Relaxed structures from a DFT study of an adlayer of acac on Cu(111)

They can include metastable forms and reference structures, such as a clean host or a free molecule. Learned potentials proposed many of the starting structures, and made any amorphous part.

A slab (C15Cu64H21O6), relaxed in rev-vdW-DF2 with the first 32 atoms held:
106
Lattice="10.2041 0 0 -5.102 8.837 0 0 0 27.5" pbc="T T F"
Cu 1.276 0.736 6
Cu 3.826 0.736 6
Cu 6.378 0.736 6
Cu 8.929 0.736 6
Cu 0 2.946 6
Cu 2.551 2.946 6
Cu 5.102 2.946 6
Cu 7.653 2.946 6
Cu -1.276 5.155 6
Cu 1.275 5.155 6
Cu 3.826 5.155 6
Cu 6.378 5.155 6
Cu -2.551 7.364 6
Cu 0 7.364 6
Cu 2.551 7.364 6
Cu 5.102 7.364 6
Cu 0 0 8.083
Cu 2.551 0 8.083
Cu 5.102 0 8.083
Cu 7.653 0 8.083
Cu -1.276 2.209 8.083
Cu 1.275 2.209 8.083
Cu 3.826 2.209 8.083
Cu 6.378 2.209 8.083
Cu -2.551 4.418 8.083
Cu 0 4.418 8.083
Cu 2.551 4.418 8.083
Cu 5.102 4.418 8.083
Cu -3.827 6.628 8.083
Cu -1.276 6.628 8.083
Cu 1.276 6.628 8.083
Cu 3.826 6.628 8.083
Cu 2.529 1.492 10.128
Cu 1.254 3.688 10.134
Cu -0.023 5.894 10.122
Cu -1.315 8.114 10.142
Cu 1.256 8.117 10.113
Cu -0.041 1.484 10.193
Cu 5.091 1.495 10.163
Cu 7.64 1.478 10.201
Cu -1.306 3.685 10.156
Cu 3.825 3.711 10.196
Cu 6.359 3.683 10.176
Cu -2.574 5.899 10.154
Cu 2.554 5.91 10.156
Cu 5.072 5.898 10.158
Cu -3.846 8.111 10.153
Cu 3.809 8.132 10.169
Cu 1.26 5.182 12.146
Cu -0.038 7.367 12.139
Cu 6.269 0.728 12.188
Cu 1.302 0.777 12.198
Cu 3.783 0.754 12.191
Cu 7.634 2.942 12.217
Cu 0.047 2.985 12.203
Cu 2.529 2.961 12.194
Cu 6.345 5.142 12.152
Cu -1.259 5.22 12.174
Cu -2.53 7.42 12.232
Cu 2.499 7.354 12.161
Cu 5.054 7.405 12.163
Cu 8.993 0.774 12.329
Cu 5.031 2.93 12.289
Cu 3.792 5.17 12.313
O 7.518 0.057 13.738
O 6.375 6.612 13.719
O -1.313 3.768 13.766
O 6.2 3.18 14.058
O 3.701 5.503 14.339
O -0.074 0.796 14.493
H 0.826 7.088 14.88
C -3.735 6.571 15.019
C 2.288 8.621 15.011
H 0.15 8.708 15.05
C -1.309 3.728 15.066
H -1.608 6.558 15.084
C 6.493 3.086 15.291
H 0.388 4.992 15.328
H -2.338 8.152 15.297
H 0.744 3.268 15.38
C 0.959 8.05 15.407
C 4.169 5.636 15.504
C 9.702 0.505 15.638
C -2.442 7.088 15.573
H 4.486 2.439 15.71
C 0.013 4.027 15.706
C 7.771 3.405 15.819
C 5.464 6.106 15.857
C 3.298 8.825 15.931
C 5.433 2.59 16.246
H 1.405 1.048 16.491
H 2.839 4.254 16.474
H 0.864 7.894 16.491
C 3.233 5.267 16.641
H 2.373 5.953 16.631
H 5.753 1.641 16.701
H -2.366 6.976 16.663
C 0.411 0.736 16.832
H -0.036 4.054 16.803
H 7.891 3.343 16.902
H 5.69 6.129 16.924
H 3.083 8.582 16.974
H 5.286 3.309 17.066
H -4.606 8.658 17.437
H -0.013 1.52 17.48
H 3.713 5.318 17.627

A slab (C15Cu64H21O6), relaxed in rev-vdW-DF2 with the first 32 atoms held:
106
Lattice="10.2041 0 0 -5.102 8.837 0 0 0 27.5" pbc="T T F"
Cu 1.276 0.736 6
Cu 3.826 0.736 6
Cu 6.378 0.736 6
Cu 8.929 0.736 6
Cu 0 2.946 6
Cu 2.551 2.946 6
Cu 5.102 2.946 6
Cu 7.653 2.946 6
Cu -1.276 5.155 6
Cu 1.275 5.155 6
Cu 3.826 5.155 6
Cu 6.378 5.155 6
Cu -2.551 7.364 6
Cu 0 7.364 6
Cu 2.551 7.364 6
Cu 5.102 7.364 6
Cu 0 0 8.083
Cu 2.551 0 8.083
Cu 5.102 0 8.083
Cu 7.653 0 8.083
Cu -1.276 2.209 8.083
Cu 1.275 2.209 8.083
Cu 3.826 2.209 8.083
Cu 6.378 2.209 8.083
Cu -2.551 4.418 8.083
Cu 0 4.418 8.083
Cu 2.551 4.418 8.083
Cu 5.102 4.418 8.083
Cu -3.827 6.628 8.083
Cu -1.276 6.628 8.083
Cu 1.276 6.628 8.083
Cu 3.826 6.628 8.083
Cu -0.016 1.49 10.11
Cu 2.539 1.502 10.13
Cu 5.08 1.512 10.13
Cu 7.642 1.504 10.124
Cu -3.844 8.101 10.124
Cu -1.288 8.103 10.145
Cu 1.258 8.094 10.11
Cu -1.312 3.707 10.193
Cu 1.272 3.698 10.174
Cu 3.811 3.708 10.237
Cu 6.344 3.694 10.198
Cu -2.565 5.892 10.166
Cu -0.031 5.886 10.177
Cu 2.536 5.893 10.177
Cu 5.068 5.897 10.186
Cu 3.812 8.102 10.153
Cu 3.804 0.736 12.143
Cu 6.365 0.738 12.09
Cu 1.247 0.772 12.138
Cu 8.926 0.767 12.17
Cu -0.021 2.925 12.192
Cu 7.675 2.912 12.243
Cu 1.231 5.087 12.209
Cu 6.342 5.151 12.181
Cu -2.535 7.436 12.169
Cu -0.046 7.418 12.179
Cu 5.06 7.446 12.205
Cu 2.573 7.45 12.182
Cu 2.478 2.929 12.274
Cu 5.079 2.938 12.277
Cu -1.317 5.161 12.304
Cu 3.772 5.203 12.325
O -3.84 6.696 13.704
O 1.238 6.66 13.665
O 3.811 2.535 13.973
O 6.581 3.015 13.968
O -1.445 5.07 14.372
O 3.741 5.305 14.415
H 0.627 0.124 14.891
H 5.523 0.011 14.977
C 1.212 6.895 14.951
C -3.765 6.958 14.98
H -0.813 7.597 14.98
C 6.523 2.438 15.109
H 7.936 0.864 15.179
C 4.03 2.312 15.215
H 4.473 7.78 15.228
H 8.66 2.47 15.357
C 0.17 7.86 15.397
C -1.836 5.407 15.521
C 5.517 8.039 15.463
C 3.304 5.618 15.553
C 7.799 1.855 15.653
H 2.503 0.95 15.797
C 5.309 2.256 15.798
H 1.991 2.647 15.784
C -2.885 6.321 15.842
C 2.126 6.365 15.845
C 2.822 1.974 16.048
H -0.218 4.254 16.365
H 5.081 4.796 16.473
H 0.107 7.954 16.49
H -4.585 8.241 16.538
H 7.771 1.711 16.742
C -1.08 4.836 16.712
H 5.366 1.904 16.83
C 4.12 5.221 16.774
H -2.979 6.578 16.899
H 1.962 6.604 16.898
H 3.023 2.023 17.127
H -1.743 4.197 17.316
H 3.564 4.479 17.369
H -0.726 5.647 17.367
H 4.282 6.095 17.424

A slab (C15Cu64H21O6), relaxed in rev-vdW-DF2 with the first 32 atoms held:
106
Lattice="10.2041 0 0 -5.102 8.837 0 0 0 27.5" pbc="T T F"
Cu 1.276 0.736 6
Cu 3.826 0.736 6
Cu 6.378 0.736 6
Cu 8.929 0.736 6
Cu 0 2.946 6
Cu 2.551 2.946 6
Cu 5.102 2.946 6
Cu 7.653 2.946 6
Cu -1.276 5.155 6
Cu 1.275 5.155 6
Cu 3.826 5.155 6
Cu 6.378 5.155 6
Cu -2.551 7.364 6
Cu 0 7.364 6
Cu 2.551 7.364 6
Cu 5.102 7.364 6
Cu 0 0 8.083
Cu 2.551 0 8.083
Cu 5.102 0 8.083
Cu 7.653 0 8.083
Cu -1.276 2.209 8.083
Cu 1.275 2.209 8.083
Cu 3.826 2.209 8.083
Cu 6.378 2.209 8.083
Cu -2.551 4.418 8.083
Cu 0 4.418 8.083
Cu 2.551 4.418 8.083
Cu 5.102 4.418 8.083
Cu -3.827 6.628 8.083
Cu -1.276 6.628 8.083
Cu 1.276 6.628 8.083
Cu 3.826 6.628 8.083
Cu 7.638 1.483 10.11
Cu 1.257 3.699 10.121
Cu 2.524 5.898 10.116
Cu 5.091 5.897 10.139
Cu 1.238 8.121 10.148
Cu 3.823 8.094 10.136
Cu 0.01 1.475 10.152
Cu 2.531 1.473 10.168
Cu 5.085 1.498 10.189
Cu -1.31 3.707 10.165
Cu 3.829 3.676 10.171
Cu 6.342 3.679 10.184
Cu -2.563 5.901 10.175
Cu -0.046 5.907 10.184
Cu -3.839 8.118 10.194
Cu -1.303 8.106 10.16
Cu 8.932 0.73 12.135
Cu 3.746 5.189 12.149
Cu 6.404 0.699 12.172
Cu 3.786 0.791 12.178
Cu 7.7 2.945 12.171
Cu -0.006 2.963 12.165
Cu 2.477 2.986 12.172
Cu 6.339 5.103 12.162
Cu 1.255 5.167 12.189
Cu -2.563 7.373 12.197
Cu 0.027 7.35 12.23
Cu 2.526 7.363 12.18
Cu 5.01 7.389 12.215
Cu 1.25 0.781 12.328
Cu -1.288 5.147 12.317
Cu 4.985 2.997 12.365
O 6.551 2.162 13.725
O 6.209 6.52 13.698
O -1.048 8.259 13.775
O 1.542 0.744 14.365
O 4.197 3.512 14.381
O -1.505 5.09 14.378
H 8.281 0.69 14.997
C 6.779 2.205 15.012
C 6.065 6.482 14.997
H 1.277 8.3 15.021
C -0.847 8.449 15.045
H -1.299 2.337 15.067
H 3.935 6.508 15.096
H 4.706 8.102 15.105
H 0.453 6.79 15.381
C 2.09 0.813 15.503
C 8.108 1.678 15.454
C -1.962 5.32 15.532
C 4.788 7.08 15.504
C 4.634 3.358 15.553
C 0.43 7.873 15.584
C 3.363 0.296 15.864
C 5.865 2.727 15.906
C -3.198 5.946 15.858
H 0.962 2.474 16.251
H 2.858 4.309 16.314
H -0.136 4.531 16.364
H 8.191 1.603 16.547
C 1.272 1.476 16.595
H 4.729 7.099 16.601
C 3.809 3.916 16.695
C -1.119 4.87 16.715
H 0.565 8.061 16.658
H 0.355 0.892 16.763
H 3.656 0.41 16.909
H -3.424 6.02 16.924
H 6.124 2.702 16.967
H -1.616 4.04 17.242
H 4.363 4.725 17.196
H 3.617 3.139 17.45
H -0.991 5.688 17.44
H 1.812 1.566 17.546

A slab (C20Cu64H28O8), relaxed in rev-vdW-DF2 with the first 32 atoms held:
120
Lattice="10.2041 0 0 -5.102 8.837 0 0 0 27.5" pbc="T T F"
Cu 1.276 0.736 6
Cu 3.826 0.736 6
Cu 6.378 0.736 6
Cu 8.929 0.736 6
Cu 0 2.946 6
Cu 2.551 2.946 6
Cu 5.102 2.946 6
Cu 7.653 2.946 6
Cu -1.276 5.155 6
Cu 1.275 5.155 6
Cu 3.826 5.155 6
Cu 6.378 5.155 6
Cu -2.551 7.364 6
Cu 0 7.364 6
Cu 2.551 7.364 6
Cu 5.102 7.364 6
Cu 0 0 8.083
Cu 2.551 0 8.083
Cu 5.102 0 8.083
Cu 7.653 0 8.083
Cu -1.276 2.209 8.083
Cu 1.275 2.209 8.083
Cu 3.826 2.209 8.083
Cu 6.378 2.209 8.083
Cu -2.551 4.418 8.083
Cu 0 4.418 8.083
Cu 2.551 4.418 8.083
Cu 5.102 4.418 8.083
Cu -3.827 6.628 8.083
Cu -1.276 6.628 8.083
Cu 1.276 6.628 8.083
Cu 3.826 6.628 8.083
Cu 1.257 3.677 10.133
Cu 6.359 3.677 10.133
Cu -2.557 5.901 10.141
Cu -0.031 5.896 10.136
Cu 2.545 5.901 10.141
Cu 5.071 5.896 10.136
Cu -3.828 8.115 10.145
Cu 1.274 8.115 10.145
Cu -0.023 1.477 10.17
Cu 2.558 1.479 10.183
Cu 5.079 1.477 10.17
Cu 7.66 1.479 10.183
Cu -1.305 3.706 10.194
Cu 3.797 3.706 10.194
Cu -1.3 8.137 10.178
Cu 3.802 8.137 10.178
Cu 1.24 5.166 12.131
Cu 6.342 5.166 12.131
Cu -0.002 7.362 12.132
Cu 5.1 7.362 12.132
Cu 1.269 0.673 12.177
Cu 6.371 0.673 12.177
Cu -0.07 2.996 12.186
Cu 2.546 2.997 12.2
Cu 5.032 2.996 12.186
Cu 7.648 2.997 12.2
Cu -2.58 7.381 12.189
Cu 2.522 7.38 12.189
Cu -1.273 5.165 12.296
Cu 3.829 5.165 12.296
Cu 3.857 0.734 12.361
Cu 8.958 0.734 12.361
O 1.247 2.183 13.626
O 6.348 2.183 13.626
O -2.12 6.4 13.87
O 2.983 6.401 13.871
O 3.923 0.628 14.46
O 9.025 0.629 14.46
H 0.569 7.108 14.619
H 5.67 7.107 14.62
H -1.789 3.127 14.815
H 3.314 3.127 14.814
H -3.457 8.52 14.788
H 1.646 8.52 14.789
C 1.322 2.347 14.928
C 6.423 2.347 14.928
C -2.506 6.658 15.087
C 2.596 6.659 15.089
H 2.016 4.279 15.186
H 7.117 4.278 15.187
O -0.125 4.927 15.165
O 4.977 4.927 15.169
C -3.706 7.535 15.21
C 1.396 7.536 15.21
C 2.386 3.263 15.384
C 7.487 3.262 15.385
C 4.385 0.996 15.582
C 9.488 0.997 15.582
C 0.44 1.781 15.824
C 5.541 1.78 15.824
C -0.685 5.347 16.198
C 4.417 5.348 16.201
C -1.851 6.175 16.21
C 3.25 6.176 16.212
H -4.038 7.655 16.25
H 1.064 7.656 16.25
H 2.581 3.18 16.461
H 7.681 3.18 16.462
H 2.584 0.466 16.663
H 7.687 0.468 16.663
C 3.659 0.563 16.841
C 8.762 0.564 16.841
H 0.641 2.009 16.871
H 5.742 2.008 16.871
H -1.065 8.412 17.145
H 4.038 8.412 17.144
H -2.273 6.445 17.18
H 2.827 6.446 17.181
H 0.959 4.795 17.487
H 6.06 4.796 17.492
C -0.126 4.944 17.56
C 4.974 4.944 17.563
H 3.837 1.268 17.665
H 8.941 1.268 17.665
H -0.58 3.985 17.864
H 4.521 3.985 17.867
H -0.352 5.684 18.341
H 4.747 5.684 18.345

A slab (C20Cu64H28O8), relaxed in rev-vdW-DF2 with the first 32 atoms held:
120
Lattice="10.2041 0 0 -5.102 8.837 0 0 0 27.5" pbc="T T F"
Cu 1.276 0.736 6
Cu 3.826 0.736 6
Cu 6.378 0.736 6
Cu 8.929 0.736 6
Cu 0 2.946 6
Cu 2.551 2.946 6
Cu 5.102 2.946 6
Cu 7.653 2.946 6
Cu -1.276 5.155 6
Cu 1.275 5.155 6
Cu 3.826 5.155 6
Cu 6.378 5.155 6
Cu -2.551 7.364 6
Cu 0 7.364 6
Cu 2.551 7.364 6
Cu 5.102 7.364 6
Cu 0 0 8.083
Cu 2.551 0 8.083
Cu 5.102 0 8.083
Cu 7.653 0 8.083
Cu -1.276 2.209 8.083
Cu 1.275 2.209 8.083
Cu 3.826 2.209 8.083
Cu 6.378 2.209 8.083
Cu -2.551 4.418 8.083
Cu 0 4.418 8.083
Cu 2.551 4.418 8.083
Cu 5.102 4.418 8.083
Cu -3.827 6.628 8.083
Cu -1.276 6.628 8.083
Cu 1.276 6.628 8.083
Cu 3.826 6.628 8.083
Cu 5.087 1.483 10.117
Cu -1.285 3.688 10.116
Cu 2.536 5.902 10.116
Cu -3.836 8.106 10.115
Cu -0.029 1.454 10.158
Cu 2.529 1.501 10.209
Cu 7.645 1.473 10.201
Cu 1.279 3.691 10.161
Cu 3.783 3.687 10.156
Cu 6.371 3.703 10.161
Cu -2.581 5.872 10.159
Cu -0.023 5.918 10.205
Cu 5.095 5.891 10.201
Cu -1.273 8.11 10.159
Cu 1.232 8.107 10.155
Cu 3.821 8.122 10.159
Cu -0.006 2.928 12.111
Cu 5.072 2.968 12.113
Cu -2.557 7.346 12.111
Cu 2.522 7.387 12.112
Cu 1.29 0.742 12.186
Cu 3.787 0.757 12.181
Cu 6.373 0.773 12.177
Cu 7.637 2.924 12.184
Cu -1.261 5.162 12.187
Cu 1.234 5.177 12.179
Cu 3.823 5.192 12.174
Cu 5.087 7.344 12.183
Cu 8.861 0.753 12.374
Cu 2.515 2.9 12.416
Cu 6.309 5.172 12.381
Cu -0.035 7.322 12.396
O 5.114 0.274 13.733
O -2.306 4.288 13.732
O 2.56 4.705 13.726
O -4.859 8.708 13.733
H -0.43 2.662 14.525
H 4.653 2.708 14.527
H -2.98 7.08 14.518
H 2.088 7.133 14.53
O 8.123 0.866 14.844
O 2.27 2.179 14.819
O 5.569 5.286 14.831
O -0.288 6.589 14.847
H 6.366 2.387 14.915
H 0.153 4.305 14.915
H 3.805 6.819 14.907
H -2.394 8.722 14.905
C 5.147 0.68 14.982
C -1.936 4.108 14.98
C 2.592 5.106 14.976
C -4.484 8.526 14.979
C 5.331 2.14 15.185
C -0.582 3.534 15.184
C 2.772 6.566 15.183
C -3.129 7.952 15.178
C 8.72 0.642 15.921
C 2.37 2.803 15.901
C 6.162 5.063 15.911
C -0.185 7.219 15.924
C 10.015 0.047 16.038
C 2.499 4.22 16.029
C 7.456 4.469 16.035
C -0.05 8.637 16.04
H 5.153 2.444 16.226
H -0.409 3.227 16.225
H 2.599 6.866 16.226
H -2.951 7.644 16.217
H 5.096 0.223 17.044
H -2.364 4.296 17.041
H 2.541 4.636 17.036
H -4.904 8.708 17.043
H 2.671 0.997 17.054
H 7.308 1.798 17.085
H 0.11 5.419 17.088
H 4.744 6.219 17.068
C 8.04 0.997 17.237
C 2.337 2.028 17.211
C 5.477 5.42 17.223
C -0.219 6.453 17.239
H 7.506 0.111 17.618
H 1.301 2.001 17.588
H 4.945 4.533 17.605
H -1.254 6.432 17.619
H 8.772 1.298 18.001
H 2.959 2.511 17.979
H 6.207 5.724 17.988
H 0.406 6.937 18.004

A slab (C20Cu64H28O8), relaxed in rev-vdW-DF2 with the first 32 atoms held:
120
Lattice="10.2041 0 0 -5.102 8.837 0 0 0 27.5" pbc="T T F"
Cu 1.276 0.736 6
Cu 3.826 0.736 6
Cu 6.378 0.736 6
Cu 8.929 0.736 6
Cu 0 2.946 6
Cu 2.551 2.946 6
Cu 5.102 2.946 6
Cu 7.653 2.946 6
Cu -1.276 5.155 6
Cu 1.275 5.155 6
Cu 3.826 5.155 6
Cu 6.378 5.155 6
Cu -2.551 7.364 6
Cu 0 7.364 6
Cu 2.551 7.364 6
Cu 5.102 7.364 6
Cu 0 0 8.083
Cu 2.551 0 8.083
Cu 5.102 0 8.083
Cu 7.653 0 8.083
Cu -1.276 2.209 8.083
Cu 1.275 2.209 8.083
Cu 3.826 2.209 8.083
Cu 6.378 2.209 8.083
Cu -2.551 4.418 8.083
Cu 0 4.418 8.083
Cu 2.551 4.418 8.083
Cu 5.102 4.418 8.083
Cu -3.827 6.628 8.083
Cu -1.276 6.628 8.083
Cu 1.276 6.628 8.083
Cu 3.826 6.628 8.083
Cu -0.035 1.465 10.139
Cu 5.093 1.475 10.123
Cu -1.294 3.699 10.115
Cu -2.575 5.881 10.136
Cu 2.539 5.893 10.136
Cu -3.849 8.106 10.112
Cu 2.531 1.5 10.178
Cu 7.648 1.462 10.171
Cu 1.282 3.69 10.165
Cu 3.798 3.674 10.186
Cu 6.345 3.697 10.159
Cu -0.029 5.912 10.206
Cu 5.09 5.906 10.193
Cu -1.264 8.107 10.157
Cu 1.253 8.08 10.189
Cu 3.805 8.114 10.2
Cu 1.282 0.766 12.134
Cu 7.638 2.95 12.135
Cu -0.037 2.952 12.116
Cu -2.566 7.367 12.094
Cu 3.765 0.71 12.165
Cu 6.399 0.704 12.169
Cu 5.107 2.953 12.188
Cu -1.287 5.147 12.203
Cu 1.212 5.126 12.187
Cu 3.855 5.128 12.192
Cu 5.114 7.344 12.214
Cu 2.555 7.363 12.211
Cu 6.34 5.157 12.282
Cu 8.857 0.798 12.357
Cu 2.5 2.966 12.369
Cu -0.045 7.382 12.382
O 5.057 1.405 13.65
O 0.171 0.084 13.71
O 2.5 5.806 13.695
O -2.378 5.082 13.899
O 2.34 2.87 14.47
O -0.158 7.376 14.499
H -0.544 3.347 14.586
H -2.944 7.524 14.569
H 2.712 0.382 14.721
O 8.186 1.47 14.83
H 4.798 3.664 14.85
H 0.126 4.975 14.823
C 0.633 0.134 14.938
C 5.167 1.558 14.945
H 2.304 8.02 14.928
C 2.577 5.902 14.998
H 6.472 3.164 15.1
C -1.96 4.849 15.108
C -3.084 8.465 15.125
C -0.6 4.249 15.217
O 5.534 5.99 15.242
C 5.432 2.944 15.383
H 3.91 7.419 15.394
C 2.831 7.261 15.518
C 2.421 3.44 15.598
C -0.092 7.963 15.619
C 5.108 0.521 15.855
C 8.817 1.268 15.893
C 2.515 4.827 15.865
C -0.099 0.654 15.986
H -0.33 3.988 16.249
C -2.698 5.146 16.248
H -2.845 8.292 16.183
C 6.198 5.722 16.263
H 5.331 3.077 16.467
H 2.701 1.552 16.63
H 2.597 7.36 16.586
H 0.32 6.141 16.72
H 5.185 0.819 16.901
C 2.415 2.582 16.851
H 2.59 5.091 16.922
C -0.132 7.125 16.883
H 0.35 0.583 16.977
H 7.555 2.559 17.085
C 8.183 1.671 17.216
H -2.236 4.909 17.207
H -1.183 6.964 17.17
H 1.402 2.583 17.284
H 7.536 0.846 17.558
H 3.096 2.998 17.608
C 5.579 5.995 17.632
H 5.054 6.96 17.612
H 0.376 7.633 17.714
H 4.824 5.219 17.842
H 8.935 1.854 17.997
H 6.318 5.988 18.445

A slab (C20Cu64H28O8), relaxed in rev-vdW-DF2 with the first 32 atoms held:
120
Lattice="10.2041 0 0 -5.102 8.837 0 0 0 27.5" pbc="T T F"
Cu 1.276 0.736 6
Cu 3.826 0.736 6
Cu 6.378 0.736 6
Cu 8.929 0.736 6
Cu 0 2.946 6
Cu 2.551 2.946 6
Cu 5.102 2.946 6
Cu 7.653 2.946 6
Cu -1.276 5.155 6
Cu 1.275 5.155 6
Cu 3.826 5.155 6
Cu 6.378 5.155 6
Cu -2.551 7.364 6
Cu 0 7.364 6
Cu 2.551 7.364 6
Cu 5.102 7.364 6
Cu 0 0 8.083
Cu 2.551 0 8.083
Cu 5.102 0 8.083
Cu 7.653 0 8.083
Cu -1.276 2.209 8.083
Cu 1.275 2.209 8.083
Cu 3.826 2.209 8.083
Cu 6.378 2.209 8.083
Cu -2.551 4.418 8.083
Cu 0 4.418 8.083
Cu 2.551 4.418 8.083
Cu 5.102 4.418 8.083
Cu -3.827 6.628 8.083
Cu -1.276 6.628 8.083
Cu 1.276 6.628 8.083
Cu 3.826 6.628 8.083
Cu -0.023 1.479 10.137
Cu 2.557 1.478 10.137
Cu 5.08 1.479 10.137
Cu 7.659 1.478 10.137
Cu 1.243 3.696 10.146
Cu 6.345 3.696 10.146
Cu -3.841 8.09 10.127
Cu 1.262 8.09 10.127
Cu -1.284 3.715 10.174
Cu 3.818 3.715 10.175
Cu -2.558 5.894 10.169
Cu -0.037 5.896 10.181
Cu 2.544 5.894 10.169
Cu 5.065 5.896 10.181
Cu -1.285 8.123 10.194
Cu 3.818 8.123 10.194
Cu 1.286 0.744 12.121
Cu 6.387 0.744 12.12
Cu 2.516 2.946 12.132
Cu 7.618 2.946 12.133
Cu 0.007 2.959 12.184
Cu 5.109 2.959 12.186
Cu 1.241 5.096 12.176
Cu 6.343 5.096 12.176
Cu -2.52 7.415 12.19
Cu -0.036 7.409 12.191
Cu 2.582 7.414 12.189
Cu 5.067 7.409 12.191
Cu 3.793 0.741 12.304
Cu 8.895 0.741 12.305
Cu -1.333 5.152 12.357
Cu 3.769 5.152 12.356
O 1.262 6.618 13.629
O 6.364 6.617 13.629
O -0.553 2.022 13.856
O 4.544 2.025 13.858
O -1.455 5.046 14.469
O 3.645 5.048 14.469
H 1.876 2.678 14.616
H 6.974 2.678 14.615
H 0.816 4.102 14.79
H 5.916 4.103 14.791
H -0.841 7.527 14.792
H 4.263 7.53 14.792
C 1.155 6.767 14.93
C 6.259 6.765 14.931
O 2.578 0.498 15.144
O 7.681 0.499 15.137
C -0.156 2.249 15.077
C 4.943 2.25 15.079
C 1.053 3.112 15.207
C 6.152 3.113 15.208
H -4.66 8.69 15.194
H 0.437 8.692 15.188
C 0.077 7.67 15.376
C 5.181 7.669 15.379
C -1.92 5.405 15.591
C 3.181 5.407 15.592
C -3.079 6.186 15.834
C 2.022 6.188 15.834
C 3.134 0.915 16.18
C 8.236 0.915 16.174
C -0.806 1.748 16.194
C 4.295 1.749 16.198
H 1.384 3.221 16.249
H 6.485 3.221 16.249
H -0.134 7.58 16.45
H 4.968 7.575 16.451
H -0.125 4.859 16.675
H 4.975 4.861 16.676
C -1.199 4.966 16.852
C 3.9 4.968 16.852
H -3.295 6.396 16.882
H 1.805 6.399 16.881
H -0.382 2.005 17.166
H 4.723 2.006 17.168
H -1.588 3.983 17.158
H 3.511 3.984 17.158
H 1.483 0.408 17.477
H 6.584 0.397 17.466
C 2.576 0.498 17.537
C 7.675 0.499 17.531
H -1.371 5.675 17.674
H 3.728 5.676 17.675
H -2.123 8.343 17.801
H 2.986 8.351 17.804
H 2.851 1.198 18.339
H 7.938 1.208 18.33

A slab (C25Cu64H35O10), relaxed in rev-vdW-DF2 with the first 32 atoms held:
134
Lattice="10.2041 0 0 -5.102 8.837 0 0 0 27.5" pbc="T T F"
Cu 1.276 0.736 6
Cu 3.826 0.736 6
Cu 6.378 0.736 6
Cu 8.929 0.736 6
Cu 0 2.946 6
Cu 2.551 2.946 6
Cu 5.102 2.946 6
Cu 7.653 2.946 6
Cu -1.276 5.155 6
Cu 1.275 5.155 6
Cu 3.826 5.155 6
Cu 6.378 5.155 6
Cu -2.551 7.364 6
Cu 0 7.364 6
Cu 2.551 7.364 6
Cu 5.102 7.364 6
Cu 0 0 8.083
Cu 2.551 0 8.083
Cu 5.102 0 8.083
Cu 7.653 0 8.083
Cu -1.276 2.209 8.083
Cu 1.275 2.209 8.083
Cu 3.826 2.209 8.083
Cu 6.378 2.209 8.083
Cu -2.551 4.418 8.083
Cu 0 4.418 8.083
Cu 2.551 4.418 8.083
Cu 5.102 4.418 8.083
Cu -3.827 6.628 8.083
Cu -1.276 6.628 8.083
Cu 1.276 6.628 8.083
Cu 3.826 6.628 8.083
Cu 5.101 1.473 10.104
Cu -2.579 5.903 10.123
Cu -0.009 5.91 10.143
Cu -1.274 8.096 10.143
Cu -0.018 1.456 10.208
Cu 2.523 1.505 10.176
Cu 7.67 1.477 10.21
Cu -1.296 3.664 10.16
Cu 1.282 3.671 10.152
Cu 3.797 3.689 10.175
Cu 6.398 3.674 10.163
Cu 2.56 5.91 10.155
Cu 5.085 5.911 10.157
Cu -3.853 8.118 10.152
Cu 1.257 8.086 10.184
Cu 3.826 8.117 10.202
Cu 6.336 0.743 12.143
Cu 3.833 0.758 12.115
Cu 5.108 2.926 12.124
Cu -1.296 5.145 12.094
Cu 1.27 5.159 12.12
Cu -2.538 7.37 12.118
Cu 1.294 0.816 12.244
Cu 0.008 2.955 12.169
Cu 3.806 5.125 12.215
Cu 6.367 5.108 12.157
Cu 2.516 7.33 12.211
Cu 5.114 7.365 12.248
Cu 8.948 0.765 12.381
Cu 7.637 2.914 12.406
Cu 2.596 2.958 12.425
Cu -0.047 7.359 12.351
O -3.567 8.261 13.708
O 5.241 5.841 13.821
O 3.274 8.168 13.85
H -1.087 4.945 13.938
H -2.533 6.033 13.942
H 6.32 0.656 14.049
H 0.255 2.904 14.149
H 0.838 4.643 14.089
H 5.103 2.035 14.254
O -0.353 7.53 14.309
O 7.724 2.887 14.384
O 2.897 2.977 14.408
C -1.734 5.602 14.567
H 1.388 6.536 14.622
C 5.878 1.41 14.748
C 0.675 3.756 14.739
H 2.927 5.652 14.655
C -3.454 8.117 15.01
C 5.471 5.968 15.101
C -0.892 6.685 15.147
C 3.044 7.728 15.082
H 3.319 0.586 15.183
C 6.981 2.28 15.25
C 2.334 6.431 15.162
C 1.994 3.339 15.274
H -2.167 4.917 15.297
O -0.317 1.214 15.354
H 5.395 0.817 15.53
H -0.073 3.971 15.509
H 4.517 4.077 15.456
C -4.036 7.037 15.664
C 2.44 0.274 15.757
H 1.819 1.165 15.909
C 5.011 4.884 16.004
H 2.133 6.117 16.19
C 3.433 8.345 16.241
C 9.438 0.614 16.344
C -0.764 6.648 16.526
C 7.065 2.367 16.645
H 5.867 4.458 16.551
C 2.108 3.407 16.66
H -3.878 6.983 16.743
H -2.345 8.731 16.733
H 4.321 5.29 16.761
H -1.294 5.819 16.991
H 6.306 1.784 17.158
O 4.114 2.246 17.197
O -1.301 3.808 17.17
H 1.231 3.833 17.155
H 3.102 7.879 17.168
O 0.689 8.431 17.168
C 3.139 2.922 17.545
C 7.911 3.13 17.51
C -0.001 7.443 17.453
C -0.244 0.9 17.742
H 0.192 1.902 17.795
H 0.54 0.159 17.978
H 9.167 0.784 18.494
C -0.086 6.985 18.904
C 7.517 3.111 18.981
C 2.93 3.247 19.02
H -0.067 5.887 18.984
H 6.821 3.947 19.169
H 2.74 4.322 19.169
H 6.998 2.185 19.265
H -1.043 7.325 19.335
H 2.044 2.712 19.403
H 0.73 7.434 19.483
H 3.811 2.937 19.595
H -1.798 3.268 19.606
